Relaxed point defects in InLiSeS15Mg14 (Cm)

Each is one defect in a periodic cell, named by the atoms that it adds and removes. Nearby atoms may have rearranged, and its site needn't be the most stable one. Unless it was free, the lattice is the bulk crystal's, which may come from another functional.

One interstitial Se atom (In4Li4Mg56S60Se5, charge -1, atomic moments summing to 0.7 μB), relaxed in r2SCAN:
129
Lattice="8.0376 -8.0418 0.0047 8.0376 8.0418 0.0047 0.0135 0 22.6665" pbc="T T T"
In 12.052 -4.013 0.043
In 12.052 4.012 0.042
S 5.442 -0.002 1.229
S 14.212 -0.001 1.448
Se 6.147 -3.994 1.466
S 10.056 -3.963 1.503
Se 2.111 0.002 1.478
Se 6.148 3.992 1.466
S 10.056 3.966 1.503
Se 11.262 0.004 1.795
Se 8.452 0.003 2.059
Mg 6.206 -1.792 2.845
Mg 6.207 1.789 2.844
Mg 10.124 -5.944 2.957
Mg 10.133 -1.964 3.008
Mg 14.057 -1.955 2.958
Mg 10.132 1.969 3.01
Mg 14.055 1.953 2.957
Mg 10.125 5.947 2.957
S 8.084 -6.033 4.342
S 4.136 -1.976 4.314
S 4.136 1.977 4.313
S 8.085 6.034 4.343
S 8.09 -2.101 4.513
S 12.151 -2.082 4.505
S 8.089 2.102 4.515
S 12.15 2.084 4.507
Mg 0.064 0.001 5.73
Mg 4.07 0.001 5.737
Mg 8.076 -4.095 5.839
Mg 4.121 -3.928 5.799
Mg 8.093 0 5.789
Mg 12.115 0.001 5.79
Mg 4.121 3.93 5.797
Mg 8.076 4.096 5.84
S 10.123 -4.076 7.202
S 2.062 0.001 7.164
S 6.059 0.001 7.192
S 10.104 0 7.207
S 14.147 0.001 7.191
S 10.123 4.077 7.204
S 6.085 -4.019 7.259
S 6.084 4.021 7.259
Mg 6.067 -6.048 8.594
Mg 2.058 -1.981 8.593
Mg 6.081 -1.992 8.597
Mg 10.096 -2.034 8.555
Mg 2.059 1.983 8.592
Mg 6.081 1.994 8.596
Mg 10.096 2.035 8.555
Mg 6.067 6.05 8.595
S 8.082 -6.04 10.002
S 4.064 -1.999 10.004
S 8.095 -2.01 9.991
S 12.089 -2.009 9.995
S 4.064 2 10.004
S 8.095 2.011 9.991
S 12.089 2.01 9.995
S 8.082 6.042 10.002
Mg 4.05 -4.021 11.378
Mg 8.072 -4.021 11.379
Mg 0.032 0.001 11.392
Mg 4.056 0.001 11.397
Mg 8.08 0.001 11.377
Mg 12.079 0.001 11.38
Mg 4.05 4.022 11.378
Mg 8.072 4.022 11.379
S 6.06 -4.021 12.785
S 10.077 -4.018 12.792
S 2.043 0 12.791
S 6.068 0 12.787
S 10.077 0 12.788
S 14.088 0 12.786
S 6.06 4.021 12.785
S 10.077 4.019 12.792
Mg 6.048 -6.034 14.179
Mg 2.031 -2.011 14.18
Mg 6.048 -2.01 14.182
Mg 10.067 -2.003 14.184
Mg 2.032 2.012 14.18
Mg 6.048 2.01 14.182
Mg 10.067 2.004 14.184
Mg 6.048 6.035 14.179
S 8.057 -6.044 15.578
S 4.036 -2.019 15.582
S 8.055 -1.994 15.58
S 12.075 -1.999 15.58
S 4.036 2.019 15.582
S 8.054 1.994 15.58
S 12.075 1.999 15.58
S 8.057 6.044 15.578
Mg 8.051 -4.017 16.95
Mg 12.051 -4.003 16.982
Mg 4.022 0 16.97
Mg 8.043 0 17.013
Mg 12.08 0 16.999
Mg 16.081 0 17.008
Mg 8.051 4.017 16.95
Mg 12.051 4.003 16.982
S 6.045 -4.051 18.329
S 6.044 4.05 18.33
S 10.032 -3.992 18.365
S 2.027 0 18.38
S 6.007 -0.001 18.388
S 10.071 -0.001 18.39
S 14.074 0 18.417
S 10.032 3.991 18.365
Mg 5.981 -2.065 19.735
Mg 5.981 2.063 19.735
Mg 6.053 -6.009 19.8
Mg 10.029 -6.002 19.761
Mg 10.045 -1.996 19.811
Mg 10.045 1.995 19.811
Mg 6.053 6.008 19.801
Mg 10.029 6.001 19.76
S 3.985 -2.072 21.136
S 7.975 -2.055 21.119
S 3.985 2.071 21.136
S 7.975 2.053 21.119
S 8.062 -6.003 21.187
S 12.073 -2.038 21.169
S 12.073 2.038 21.169
S 8.062 6.002 21.187
Li 3.787 -0.001 22.331
In 7.497 -0.001 22.418
Li 12.425 -0.001 22.398
Li 8.171 -4.006 22.627
In 0.086 -0.001 22.631
Li 8.171 4.004 22.627

One interstitial Mg atom (In4Li4Mg57S60Se4, charge +1, atomic moments summing to 0.7 μB), relaxed in r2SCAN:
129
Lattice="8.0376 -8.0418 0.0047 8.0376 8.0418 0.0047 0.0135 0 22.6665" pbc="T T T"
In 12.038 -4.016 0.049
In 8.009 0 0.015
In 12.038 4.017 0.05
In 15.963 0.002 0.343
Se 10.132 0.001 1.441
Se 6.134 -4.047 1.457
S 10.023 -4.032 1.475
S 5.999 0.001 1.45
Se 6.134 4.047 1.457
S 10.023 4.033 1.475
Se 2.194 0 1.567
S 13.846 0 1.706
Mg 10.047 -2.062 2.95
Mg 6.034 -1.953 2.937
Mg 6.034 1.954 2.937
Mg 10.047 2.062 2.95
Mg 10.082 -5.959 3.009
Mg 10.082 5.959 3.009
Mg 14.022 -1.993 3.061
Mg 14.022 1.993 3.061
S 8.038 -2.015 4.337
S 8.038 2.016 4.337
S 8.047 -6.008 4.367
S 4.058 -2.016 4.378
S 12.007 -2.028 4.412
S 4.058 2.017 4.378
S 12.007 2.029 4.412
S 8.047 6.009 4.367
Mg 0.019 0 5.749
Mg 8.051 0 5.747
Mg 4.027 -4.008 5.803
Mg 8.033 -4.004 5.777
Mg 4.027 0 5.774
Mg 12.032 0 5.79
Mg 4.027 4.009 5.803
Mg 8.033 4.004 5.777
S 14.074 0.001 7.147
S 6.038 -4.017 7.18
S 10.04 -4.022 7.172
S 2.013 0 7.159
S 6.046 0 7.155
S 10.03 0 7.179
S 6.038 4.017 7.18
S 10.04 4.023 7.172
Mg 6.038 -6.037 8.557
Mg 10.045 -6.032 8.565
Mg 6.036 -2.001 8.567
Mg 10.046 -2.012 8.571
Mg 14.076 -2.004 8.562
Mg 6.036 2.002 8.567
Mg 10.046 2.013 8.571
Mg 10.045 6.033 8.565
S 8.04 -6.025 9.967
S 4.019 -2.009 9.955
S 8.04 -2.006 9.97
S 12.065 -2.01 9.957
S 4.019 2.01 9.955
S 8.04 2.007 9.97
S 12.064 2.011 9.957
S 8.04 6.026 9.967
Mg 4.024 -4.021 11.345
Mg 12.062 -4.02 11.35
Mg 4.021 0.001 11.344
Mg 12.063 0.001 11.346
Mg 16.08 0.001 11.344
Mg 8.041 -4.012 11.36
Mg 8.042 0.001 11.363
Mg 8.041 4.013 11.36
S 2.006 0.001 12.745
S 6.028 -4.006 12.764
S 10.056 -4.005 12.765
S 6.023 0.001 12.754
S 10.061 0.001 12.755
S 14.077 0.001 12.751
S 6.027 4.007 12.764
S 10.056 4.006 12.765
Mg 6.036 -6.028 14.117
Mg 10.051 -6.027 14.12
Mg 6.036 6.029 14.117
Mg 10.051 6.028 14.12
Mg 6.026 -1.994 14.152
Mg 10.06 -1.992 14.154
Mg 6.026 1.995 14.152
Mg 10.059 1.994 14.155
S 8.043 -6.006 15.547
S 8.043 6.008 15.547
S 3.995 -1.986 15.559
S 8.042 -1.977 15.552
S 12.091 -1.983 15.562
S 3.995 1.988 15.559
S 8.042 1.979 15.553
S 12.091 1.985 15.562
Mg 16.079 0.001 16.825
Mg 8.047 -3.981 16.928
Mg 12.063 -4.017 16.895
Mg 8.047 3.983 16.928
Mg 12.062 4.019 16.895
Mg 4.039 0.001 16.955
Mg 8.04 0.001 16.989
Mg 12.057 0.001 16.962
S 6.019 -3.928 18.3
S 10.071 -3.918 18.307
S 6.02 3.93 18.3
S 10.071 3.919 18.307
S 6.003 0.001 18.395
S 10.083 0.001 18.386
S 1.949 0.001 18.456
S 14.143 0 18.479
Mg 5.915 -5.811 19.769
Mg 10.192 -5.82 19.75
Mg 6.048 -1.994 19.807
Mg 10.042 -1.976 19.815
Mg 6.048 1.995 19.807
Mg 10.042 1.977 19.814
Mg 5.915 5.812 19.77
Mg 10.191 5.821 19.751
Mg 0.013 0.001 19.985
S 8.062 -5.869 20.977
S 8.062 5.872 20.978
S 4.047 -2.021 21.222
S 8.041 -2.007 21.209
S 12.043 -2.01 21.23
S 4.047 2.021 21.221
S 8.041 2.008 21.209
S 12.044 2.011 21.23
Li 8.159 -3.977 22.611
Li 4.11 0 22.609
Li 12.186 0 22.637
Li 8.159 3.979 22.611

One interstitial In atom (In5Li4Mg56S60Se4, charge +3), relaxed in r2SCAN:
129
Lattice="8.0376 -8.0418 0.0047 8.0376 8.0418 0.0047 0.0135 0 22.6665" pbc="T T T"
In 6.037 6.023 0.011
Se 6.1 -4.06 1.428
S 14.175 -0.021 1.428
S 9.909 -4.055 1.518
Se 2.224 0.029 1.507
S 6.032 -0.012 1.461
Se 10.133 -0.012 1.469
Se 5.976 3.963 1.492
S 10.03 4.026 1.479
Mg 10.024 -2.054 2.996
Mg 6.042 -1.989 2.955
Mg 10.056 2.066 2.971
Mg 10.089 5.949 2.993
Mg 10.046 -5.976 3.07
Mg 5.997 -5.942 3.104
Mg 6.072 1.722 3.143
Mg 14.076 -1.956 3.245
S 4.047 -1.995 4.345
S 8.024 -6.052 4.382
S 8.03 -2.034 4.354
S 12.013 -1.994 4.396
S 4.039 2.019 4.377
S 8.08 2.016 4.381
S 12.029 1.995 4.384
S 8.099 6.01 4.389
Mg 4.03 -4.002 5.805
Mg 8.029 -4.018 5.826
Mg 0.026 -0.009 5.841
Mg 4.018 -0.014 5.823
Mg 8.068 -0.026 5.813
Mg 4.03 4.022 5.841
Mg 12.032 0.014 5.858
Mg 8.057 4.002 5.852
S 6.025 -4.023 7.173
S 10.046 -4.026 7.17
S 2.025 0 7.187
S 6.044 0.003 7.152
S 10.039 -0.003 7.207
S 14.07 -0.007 7.166
S 6.039 4.026 7.178
S 10.07 4.021 7.182
Mg 10.054 -6.028 8.609
Mg 2.019 -2.014 8.607
Mg 6.034 -2.005 8.589
Mg 10.049 -2.022 8.612
Mg 14.072 -2.007 8.61
Mg 6.036 2.003 8.594
Mg 10.053 2.016 8.616
Mg 14.07 2.008 8.6
S 8.04 -6.029 9.972
S 4.03 -2.007 9.97
S 8.036 -2.012 9.972
S 12.063 -2.012 9.977
S 4.028 2.01 9.97
S 8.037 2.013 9.976
S 12.067 2.011 9.979
S 8.042 6.033 9.975
Mg 8.042 -8.038 11.372
Mg 4.028 -4.017 11.371
Mg 8.038 -4.018 11.373
Mg 4.024 0 11.37
Mg 8.039 -0.002 11.372
Mg 12.064 0.001 11.374
Mg 4.025 4.019 11.371
Mg 8.037 4.023 11.374
S 6.034 -4.012 12.772
S 10.05 -4.016 12.769
S 2.013 0.001 12.765
S 6.03 -0.004 12.77
S 10.053 -0.001 12.764
S 14.072 0.008 12.775
S 6.029 4.02 12.773
S 10.049 4.028 12.765
Mg 6.036 -6.021 14.142
Mg 10.05 -6.028 14.137
Mg 10.049 -2.005 14.144
Mg 14.068 -2.006 14.139
Mg 6.029 2.005 14.14
Mg 10.05 2.013 14.13
Mg 10.051 6.034 14.145
Mg 6.031 -2.008 14.154
S 8.047 -6.013 15.568
S 4.015 -2.016 15.572
S 8.046 -1.995 15.573
S 12.064 -2.003 15.57
S 4.016 2.003 15.564
S 8.043 1.992 15.553
S 12.056 2.035 15.556
S 8.033 6.036 15.568
Mg 8.033 -8.028 16.9
Mg 4.031 -4.019 16.938
Mg 8.043 -4.003 16.922
Mg 12.06 -4.024 16.899
Mg 4.027 -0.005 16.918
Mg 8.022 0.006 16.942
Mg 12.04 0.027 16.89
Mg 8.059 4.004 16.882
S 14.044 0.065 18.35
S 6.05 3.965 18.333
S 6.05 -3.989 18.372
S 10.071 -3.983 18.376
S 1.994 -0.018 18.358
S 6.009 -0.017 18.388
S 10.066 0.027 18.369
S 10.025 4.003 18.374
Mg 14.064 -2.01 19.476
Mg 2.174 -2.034 19.645
Mg 6.002 -5.976 19.731
Mg 10.052 -6.027 19.657
Mg 9.895 -1.963 19.666
Mg 6.049 1.983 19.738
Mg 6.028 -2.012 19.778
Mg 10.03 2.011 19.76
S 8.068 -5.866 21.123
S 3.988 1.864 21.137
S 12.116 -2.141 21.233
S 4.012 -2.009 21.215
S 8.04 -1.996 21.217
S 8.021 2.024 21.195
S 12.05 2.031 21.167
S 8 6.17 21.207
In 8.33 -7.71 22.635
Li 8.089 -3.941 22.595
Li 4.196 -0.067 22.596
Li 11.998 0.2 22.588
Li 8.303 3.882 22.589
In 8.042 0.019 22.657
In 3.732 3.698 22.666
In 12.03 4.015 22.654

One interstitial In atom (In5Li4Mg56S60Se4, charge +1), loosely relaxed in r2SCAN:
129
Lattice="8.0376 -8.0418 0.0047 8.0376 8.0418 0.0047 0.0135 0 22.6665" pbc="T T T"
In 12.101 -1.736 1.267
S 10.014 -4.098 1.448
Se 6.115 -4.015 1.43
Se 2.156 0.005 1.446
Se 6.164 3.909 1.426
S 5.94 -0.015 1.462
S 14.209 0.045 1.498
Se 9.945 0.086 1.463
S 10.038 4.053 1.456
Mg 2.066 -2.056 2.945
Mg 6.011 -1.966 2.942
Mg 6.056 -6.034 2.981
Mg 10.056 -6.011 2.988
Mg 6.043 1.893 2.991
Mg 10.036 2.144 2.983
Mg 9.954 -2.114 3.063
Mg 6.173 6.014 3.087
S 12.062 1.989 4.342
S 8.053 -6.019 4.382
S 4.039 -2.013 4.371
S 7.982 -2.03 4.403
S 12.074 -2.024 4.441
S 4.03 1.991 4.374
S 8.044 2.023 4.387
S 8.141 6.007 4.419
Mg 4.043 -4.036 5.773
Mg 8.021 -4.037 5.829
Mg 0.043 0.013 5.801
Mg 4.023 -0.012 5.799
Mg 8.045 0.008 5.801
Mg 12.058 0.014 5.818
Mg 4.04 3.982 5.822
Mg 8.062 3.998 5.84
S 6.019 -4.034 7.197
S 10.049 -4.028 7.18
S 2.029 -0.001 7.197
S 6.036 -0.002 7.18
S 10.048 -0.004 7.185
S 14.089 0 7.168
S 6.046 4.016 7.196
S 10.084 4.005 7.188
Mg 2.024 -2.021 8.592
Mg 6.031 -2.012 8.593
Mg 10.054 -2.017 8.593
Mg 2.019 2.011 8.599
Mg 6.037 2 8.599
Mg 10.059 2.003 8.602
Mg 14.072 1.997 8.602
Mg 6.038 6.037 8.589
S 8.044 -6.034 9.982
S 4.027 -2.014 9.986
S 8.043 -2.014 9.979
S 12.064 -2.012 9.978
S 4.027 2.009 9.982
S 8.046 2.007 9.982
S 12.065 2.003 9.988
S 8.046 6.028 9.978
Mg 8.041 -4.024 11.383
Mg 4.023 -0.001 11.383
Mg 8.042 -0.003 11.383
Mg 12.061 -0.005 11.384
Mg 4.025 4.019 11.379
Mg 8.041 4.018 11.383
Mg 12.062 4.016 11.388
Mg 8.043 8.038 11.382
S 6.033 -4.027 12.78
S 10.052 -4.024 12.779
S 2.013 0.001 12.775
S 6.031 0 12.778
S 10.053 0.001 12.776
S 14.067 0.001 12.779
S 6.03 4.018 12.778
S 10.049 4.015 12.78
Mg 10.048 -6.034 14.175
Mg 6.032 -2.013 14.166
Mg 10.059 -2.009 14.163
Mg 14.056 -2.009 14.166
Mg 6.029 2.008 14.174
Mg 10.052 2.007 14.176
Mg 14.062 2.007 14.179
Mg 10.044 6.03 14.167
S 8.035 -6.04 15.578
S 4.017 -2.02 15.561
S 8.05 -2.004 15.559
S 12.056 -2.004 15.585
S 4.018 2.02 15.581
S 8.04 2.002 15.578
S 12.056 2.008 15.593
S 8.025 6.04 15.559
Mg 8.049 -4.013 16.934
Mg 4.016 -0.009 16.937
Mg 8.029 4.03 16.932
Mg 12.047 -4.01 16.974
Mg 8.052 -0.011 16.962
Mg 12.058 -0.001 16.981
Mg 16.048 -0.009 16.969
Mg 12.049 4.026 16.974
S 6.053 -4 18.342
S 2.001 -0.02 18.338
S 6.026 -0.023 18.347
S 10.031 -4.009 18.386
S 10.056 -0.003 18.403
S 14.05 0.002 18.421
S 6.035 4.035 18.364
S 10.014 4.042 18.358
Mg 10.011 -6.056 19.703
Mg 6.06 -5.985 19.738
Mg 6.042 2 19.688
Mg 9.993 2.037 19.735
Mg 6.025 -2.019 19.756
Mg 10.003 -2.007 19.786
Mg 6.063 6.017 19.779
Mg 10.038 6.038 19.761
S 4.012 1.817 21.077
S 12.04 2.188 21.072
S 8.056 -5.986 21.173
S 12.055 -2.139 21.183
S 4.013 -1.968 21.159
S 8.007 -1.999 21.207
S 7.992 2.059 21.157
S 8.052 6.038 21.211
Li 12.164 0.394 22.425
Li 8.132 -4.005 22.579
In 4.01 -3.932 22.644
Li 4.122 -0.068 22.578
In 0.108 0.043 22.598
In 7.885 0.05 22.588
In 4.016 3.684 22.586
Li 8.186 4.028 22.571

One interstitial In atom (In5Li4Mg56S60Se4, charge +2, atomic moments summing to 0.7 μB), loosely relaxed in r2SCAN:
129
Lattice="8.0376 -8.0418 0.0047 8.0376 8.0418 0.0047 0.0135 0 22.6665" pbc="T T T"
In 12.107 -1.817 1.286
Se 6.113 -4.02 1.43
S 10.089 -4.005 1.442
Se 2.107 0.029 1.446
Se 6.071 4.018 1.417
S 5.995 0.016 1.461
Se 10.038 0.018 1.473
S 14.115 -0.021 1.497
S 10.035 4.04 1.454
Mg 2.081 -2.055 2.935
Mg 5.997 -1.957 2.935
Mg 6.033 -6.032 2.983
Mg 10.055 -5.981 2.983
Mg 6.04 1.931 2.986
Mg 10.067 2.145 2.99
Mg 9.874 -2.081 3.117
Mg 6.25 6.072 3.151
S 12.075 -1.992 4.321
S 4.028 2.002 4.346
S 12.067 2.005 4.35
S 8.045 -6.016 4.354
S 4.038 -1.999 4.36
S 7.933 -2.026 4.431
S 8.052 2.029 4.351
S 8.193 6.012 4.447
Mg 8.006 -4.05 5.843
Mg 4.044 -4.014 5.787
Mg 0.061 0.033 5.816
Mg 4.023 -0.001 5.798
Mg 8.03 0.028 5.812
Mg 12.058 0.033 5.811
Mg 4.042 3.99 5.789
Mg 8.079 3.985 5.851
S 10.061 -4.015 7.146
S 14.087 -0.009 7.145
S 6.015 -4.036 7.205
S 2.04 0.011 7.199
S 6.028 0.012 7.179
S 10.05 -0.009 7.162
S 6.038 4.026 7.162
S 10.089 4.003 7.193
Mg 10.066 -6.015 8.603
Mg 2.026 -2.017 8.599
Mg 6.032 -2.005 8.599
Mg 10.054 -2.017 8.591
Mg 6.029 2.016 8.599
Mg 10.065 1.995 8.606
Mg 14.068 1.988 8.605
Mg 6.038 6.035 8.589
S 8.047 -6.033 9.969
S 4.028 -2.012 9.986
S 8.048 -2.013 9.972
S 12.064 -2.012 9.972
S 4.028 2.018 9.982
S 8.045 2.008 9.97
S 12.066 1.996 9.988
S 8.043 6.029 9.972
Mg 8.04 -4.024 11.38
Mg 12.062 -4.018 11.389
Mg 0.007 -0.001 11.375
Mg 4.022 0.002 11.384
Mg 8.041 -0.001 11.381
Mg 12.061 -0.008 11.39
Mg 8.042 4.017 11.38
Mg 12.062 4.014 11.388
S 6.034 -4.027 12.777
S 10.05 -4.025 12.778
S 2.011 0.001 12.775
S 6.032 0.001 12.778
S 10.05 0.002 12.777
S 14.071 0.002 12.78
S 6.032 4.017 12.777
S 10.048 4.015 12.778
Mg 10.047 -6.034 14.174
Mg 6.034 -2.013 14.163
Mg 10.059 -2.01 14.159
Mg 14.056 -2.01 14.162
Mg 6.03 2.008 14.172
Mg 10.049 2.009 14.175
Mg 14.066 2.01 14.179
Mg 10.042 6.029 14.165
S 8.037 -6.036 15.589
S 4.018 -2.022 15.561
S 8.055 -2.008 15.563
S 12.056 -2.007 15.59
S 4.018 2.021 15.585
S 8.038 2.005 15.588
S 12.056 2.005 15.593
S 8.02 6.035 15.563
Mg 8.055 -4.009 16.939
Mg 4.018 -0.011 16.93
Mg 8.023 4.032 16.937
Mg 12.049 -4.013 16.97
Mg 8.06 -0.014 16.954
Mg 12.057 0 16.974
Mg 16.041 -0.013 16.96
Mg 12.048 4.023 16.965
S 6.052 -4.005 18.348
S 1.995 -0.033 18.334
S 6.034 -0.034 18.347
S 10.043 -4.009 18.414
S 10.06 -0.004 18.417
S 14.044 -0.005 18.434
S 6.025 4.03 18.393
S 10.013 4.038 18.365
Mg 9.982 -6.077 19.686
Mg 6.052 -5.986 19.733
Mg 6.069 1.977 19.68
Mg 9.995 2.04 19.735
Mg 6.019 -2.026 19.751
Mg 10 -2.001 19.785
Mg 6.068 6.021 19.778
Mg 10.045 6.032 19.755
S 4.008 1.751 21.048
S 12.038 2.168 21.084
S 8.042 -6 21.198
S 4.013 -1.971 21.171
S 8.015 -2.032 21.211
S 8.003 2.048 21.196
S 8.047 6.011 21.212
S 12.055 -2.122 21.278
Li 12.17 0.403 22.464
In 3.998 3.626 22.484
Li 8.137 -4.013 22.595
In 4.006 -3.943 22.632
Li 4.125 -0.093 22.617
In 0.077 0.006 22.576
In 7.923 0.008 22.568
Li 8.175 4.03 22.588

S in place of one Li atom (In4Li3Mg56S61Se4, charge +1), relaxed in r2SCAN:
128
Lattice="8.0376 -8.0418 0.0047 8.0376 8.0418 0.0047 0.0135 0 22.6665" pbc="T T T"
In 12.074 -3.911 0.025
In 7.975 0.007 0.051
In 12.066 3.839 0.166
Se 1.997 -0.143 1.331
S 10.053 -4.036 1.446
Se 10.142 -0.03 1.446
Se 6.174 -4.022 1.49
S 6.028 0.001 1.526
S 13.999 0.003 1.48
S 10.015 3.944 1.496
Se 6.147 4.03 1.463
Mg 10.08 -2.083 2.949
Mg 6.097 1.939 2.95
Mg 2.136 2.091 2.911
Mg 14.089 -1.961 2.959
Mg 6.098 -1.921 2.972
Mg 14.12 1.942 2.977
Mg 10.078 1.982 2.992
Mg 10.13 5.823 3.013
S 8.146 -6.077 4.283
S 4.075 1.974 4.338
S 8.094 6.029 4.316
S 4.075 -2.017 4.359
S 8.095 -2.048 4.366
S 12.088 -2.018 4.351
S 8.082 2.014 4.376
S 12.109 1.984 4.358
Mg 8.09 -4.067 5.752
Mg 4.08 -4.044 5.772
Mg 0.068 -0.014 5.756
Mg 4.048 -0.012 5.787
Mg 8.086 -0.02 5.769
Mg 12.084 -0.021 5.784
Mg 4.067 4.004 5.752
Mg 8.066 4.023 5.776
S 10.092 -4.041 7.148
S 14.12 -0.008 7.14
S 10.09 4.022 7.147
S 6.086 -4.047 7.151
S 2.045 -0.008 7.172
S 6.068 -0.012 7.155
S 10.081 -0.007 7.173
S 6.06 4.02 7.158
Mg 6.058 -6.05 8.571
Mg 2.036 -2.022 8.577
Mg 6.061 -2.027 8.563
Mg 10.072 -2.028 8.568
Mg 2.036 2.008 8.578
Mg 6.056 2.003 8.567
Mg 10.071 2.013 8.57
Mg 6.056 6.032 8.568
S 8.06 -6.032 9.974
S 4.048 -2.014 9.962
S 8.063 -2.014 9.966
S 12.081 -2.01 9.965
S 4.046 2.014 9.966
S 8.061 2.015 9.966
S 12.081 2.01 9.965
S 8.059 6.031 9.971
Mg 4.03 -4.022 11.37
Mg 8.047 -4.019 11.377
Mg 0.008 0.001 11.375
Mg 4.029 0.001 11.367
Mg 8.048 0.001 11.369
Mg 12.063 0 11.373
Mg 4.029 4.025 11.374
Mg 8.044 4.022 11.378
S 6.035 -4.012 12.777
S 10.054 -4.009 12.783
S 2.019 0.012 12.775
S 6.034 0.008 12.772
S 10.054 0.006 12.778
S 14.068 0.008 12.783
S 6.034 4.03 12.783
S 10.055 4.027 12.779
Mg 10.034 -6.018 14.181
Mg 2.007 -1.999 14.167
Mg 6.023 -1.999 14.17
Mg 10.038 -1.998 14.185
Mg 14.052 -2.001 14.184
Mg 6.016 2.016 14.174
Mg 10.042 2.015 14.177
Mg 14.053 2.021 14.179
S 8.018 -6.004 15.594
S 4.013 -2.001 15.584
S 8.02 -1.983 15.593
S 12.043 -2.002 15.6
S 4.004 2.024 15.588
S 8.025 2.003 15.582
S 12.047 2.031 15.598
S 8.031 6.053 15.58
Mg 8.018 4.026 16.942
Mg 7.997 -3.989 16.98
Mg 12.012 -4.013 16.996
Mg 4.006 0.011 16.965
Mg 8.016 0.014 17.006
Mg 12.034 0.015 16.979
Mg 16.049 0.022 16.975
Mg 12.023 4.04 16.99
S 5.988 -3.964 18.427
S 9.985 -3.992 18.405
S 1.997 0.013 18.379
S 5.984 0.022 18.432
S 10.037 0.01 18.409
S 14.04 0.029 18.402
S 6.021 4.032 18.361
S 10 4.009 18.393
Mg 13.993 -2.012 19.749
Mg 9.881 6.04 19.72
Mg 6.018 -5.994 19.775
Mg 10.002 -6.02 19.772
Mg 6.051 -1.965 19.817
Mg 9.998 -1.989 19.817
Mg 10.018 2.007 19.812
Mg 6.075 2.056 19.789
S 4.007 2.208 21.107
S 8.009 -6.011 21.209
S 3.844 -2.163 21.216
S 8 -2.012 21.248
S 12.028 -1.943 21.201
S 8.037 2.015 21.238
S 12.057 2.01 21.204
S 7.943 5.973 21.189
S 3.375 -0.183 22.083
In 15.863 -0.023 22.541
Li 8.164 -4.019 22.595
Li 12.127 0.014 22.597
Li 8.142 3.998 22.601

S in place of one Li atom (In4Li3Mg56S61Se4, charge +3), loosely relaxed in r2SCAN:
128
Lattice="8.0376 -8.0418 0.0047 8.0376 8.0418 0.0047 0.0135 0 22.6665" pbc="T T T"
In 8.105 0.001 0.008
In 12.031 -3.86 0.188
In 12.033 3.873 0.185
Se 2.045 0.001 1.278
Se 6.158 -3.99 1.449
Se 10.21 0.001 1.446
S 14.059 0.001 1.445
S 9.982 -4.014 1.471
Se 6.162 3.993 1.451
S 9.984 4.018 1.471
S 6.186 0.002 1.595
Mg 10.135 -5.861 3.036
Mg 6.095 -1.981 3.049
Mg 10.08 -2.032 2.995
Mg 14.106 -1.953 2.965
Mg 10.082 2.036 2.994
Mg 14.106 1.957 2.963
Mg 10.135 5.861 3.039
Mg 6.096 1.983 3.051
S 8.1 -6.056 4.294
S 12.107 -2.007 4.328
S 12.108 2.009 4.327
S 8.1 6.056 4.295
S 4.067 -1.992 4.359
S 8.1 -2.031 4.378
S 4.066 1.993 4.359
S 8.102 2.033 4.378
Mg 4.073 -4.037 5.793
Mg 8.076 -4.047 5.802
Mg 0.049 0.001 5.786
Mg 4.041 0.001 5.833
Mg 8.09 0.001 5.808
Mg 12.086 0.001 5.785
Mg 4.073 4.038 5.793
Mg 8.076 4.048 5.803
S 10.092 -4.033 7.147
S 14.104 0 7.137
S 10.092 4.033 7.147
S 6.07 -4.035 7.158
S 2.03 0.001 7.17
S 6.068 0 7.155
S 10.092 0 7.165
S 6.069 4.034 7.158
Mg 6.051 -6.044 8.585
Mg 2.032 -2.013 8.593
Mg 6.056 -2.014 8.582
Mg 10.073 -2.017 8.58
Mg 2.032 2.014 8.594
Mg 6.055 2.014 8.583
Mg 10.073 2.017 8.58
Mg 6.05 6.044 8.584
S 8.055 -6.033 9.971
S 4.044 -2.01 9.965
S 8.063 -2.012 9.962
S 12.077 -2.01 9.968
S 4.043 2.009 9.966
S 8.063 2.011 9.962
S 12.077 2.009 9.968
S 8.055 6.032 9.97
Mg 4.027 -4.022 11.366
Mg 8.045 -4.019 11.367
Mg 4.026 -0.001 11.373
Mg 8.052 0 11.365
Mg 12.065 -0.001 11.373
Mg 16.077 -0.001 11.379
Mg 4.027 4.021 11.366
Mg 8.045 4.019 11.367
S 6.035 -4.023 12.772
S 10.051 -4.017 12.776
S 2.007 -0.001 12.778
S 6.04 -0.001 12.772
S 10.056 -0.001 12.781
S 14.068 -0.001 12.79
S 6.034 4.022 12.772
S 10.051 4.016 12.776
Mg 6.031 -2.013 14.144
Mg 6.03 2.011 14.144
Mg 10.025 -6.026 14.151
Mg 10.049 -2.011 14.159
Mg 14.048 -2.016 14.16
Mg 10.049 2.01 14.158
Mg 14.048 2.015 14.16
Mg 10.025 6.025 14.151
S 8.014 -6.018 15.597
S 4.007 -2.022 15.559
S 8.035 -2.006 15.588
S 12.048 -2.014 15.607
S 4.007 2.021 15.559
S 8.035 2.005 15.588
S 12.048 2.013 15.607
S 8.013 6.016 15.598
Mg 8.009 -4.004 16.948
Mg 12.027 -4.035 16.945
Mg 4.005 -0.001 16.874
Mg 8.054 -0.001 16.946
Mg 15.997 -0.001 16.925
Mg 8.009 4.002 16.948
Mg 12.027 4.034 16.945
Mg 12.033 -0.001 16.963
S 1.985 0 18.313
S 5.988 -3.962 18.417
S 10.022 -4.021 18.417
S 5.988 0 18.358
S 10.041 0.001 18.428
S 14.027 0 18.437
S 5.987 3.961 18.418
S 10.022 4.021 18.415
Mg 9.841 -6.07 19.636
Mg 9.842 6.069 19.636
Mg 14.013 -2.053 19.738
Mg 6.129 -1.95 19.724
Mg 6.129 1.949 19.725
Mg 14.012 2.054 19.739
Mg 9.999 -2.009 19.786
Mg 10 2.01 19.786
S 7.979 -5.978 21.182
S 12.03 -2.073 21.199
S 8.011 -2.014 21.237
S 8.012 2.016 21.238
S 12.03 2.079 21.2
S 7.979 5.98 21.182
S 3.872 -1.798 21.251
S 3.872 1.794 21.254
S 3.943 0.001 22.472
In 15.853 0.002 22.462
Li 8.139 -4.003 22.575
Li 12.171 0.004 22.557
Li 8.142 4.006 22.576
